Relaxed point defects in Sr9Ni7O21 (R-3c)

Each is one defect in a periodic cell, named by the atoms that it adds and removes. Nearby atoms may have rearranged, and its site needn't be the most stable one. Unless it was free, the lattice is the bulk crystal's, which may come from another functional.

One Ni vacancy (Ni13O42Sr18), relaxed in r2SCAN+U:
73
Lattice="4.7432 8.2155 0 4.7432 -8.2155 0 0 5.477 -11.9111" pbc="T T T"
O 5.58 6.996 -11.289
O 3.269 8.1 -11.289
O 5.381 9.55 -11.289
Ni 4.743 2.738 -11.082
O 5.432 -1.459 -10.797
Sr 3.108 -0.163 -10.778
Sr 8.074 2.773 -10.778
O 0.764 4.241 -10.797
O 8.034 5.434 -10.797
Sr 3.048 5.605 -10.778
Ni 4.743 8.215 -10.184
O 5.882 1.956 -9.83
O 3.496 2.144 -9.83
O 4.852 4.116 -9.83
Ni 4.743 -2.738 -9.498
O 4.127 6.926 -8.907
O 6.168 8.326 -8.907
O 3.935 9.394 -8.907
Sr 6.415 -0.239 -8.795
Sr 1.329 2.779 -8.795
Sr 6.486 5.675 -8.795
O 3.989 -1.325 -8.591
Ni 4.743 2.738 -8.578
O 8.639 4.117 -8.591
O 1.601 5.424 -8.591
Ni 4.743 8.215 -7.681
O 5.181 1.377 -7.278
O 3.345 3.04 -7.278
O 5.704 3.798 -7.278
Sr 3.031 0.075 -6.868
Sr 7.906 2.587 -6.868
Sr 3.292 5.553 -6.868
O 5.606 6.957 -6.585
O 3.222 8.098 -6.585
O 5.402 9.592 -6.585
Ni 4.743 2.738 -6.08
O 4.027 -4.181 -5.067
O 6.351 -2.637 -5.067
O 3.851 -1.397 -5.067
Ni 4.743 8.215 -5.028
Sr 6.042 -0.075 -4.908
O 3.832 1.617 -4.893
O 6.17 2.51 -4.893
Sr 1.658 3.021 -4.908
O 4.227 4.088 -4.893
Sr 6.53 5.269 -4.908
Ni 4.743 -2.738 -4.125
Ni 4.743 2.738 -3.585
O 8.014 0.087 -3.524
O 0.811 1.232 -3.524
O 5.404 6.897 -3.524
Sr 3.117 -0.049 -3.058
Sr 7.971 2.724 -3.058
Sr 3.142 5.541 -3.058
O 5.511 -3.935 -2.833
O 3.323 -2.805 -2.833
O 5.395 -1.476 -2.833
O 5.181 1.345 -2.498
O 3.317 3.056 -2.498
O 5.731 3.815 -2.498
Ni 4.743 8.215 -2.446
Ni 4.743 -2.738 -1.65
O 1.462 0.03 -1.186
O 8.729 1.251 -1.186
O 4.039 6.934 -1.186
Sr 6.444 -0.085 -1
Sr 1.447 2.677 -1
Sr 6.338 5.624 -1
Ni 4.743 2.738 -0.929
O 4.185 -4.048 -0.437
O 6.157 -2.567 -0.437
O 3.888 -1.6 -0.437
Ni 4.743 8.215 -0.022
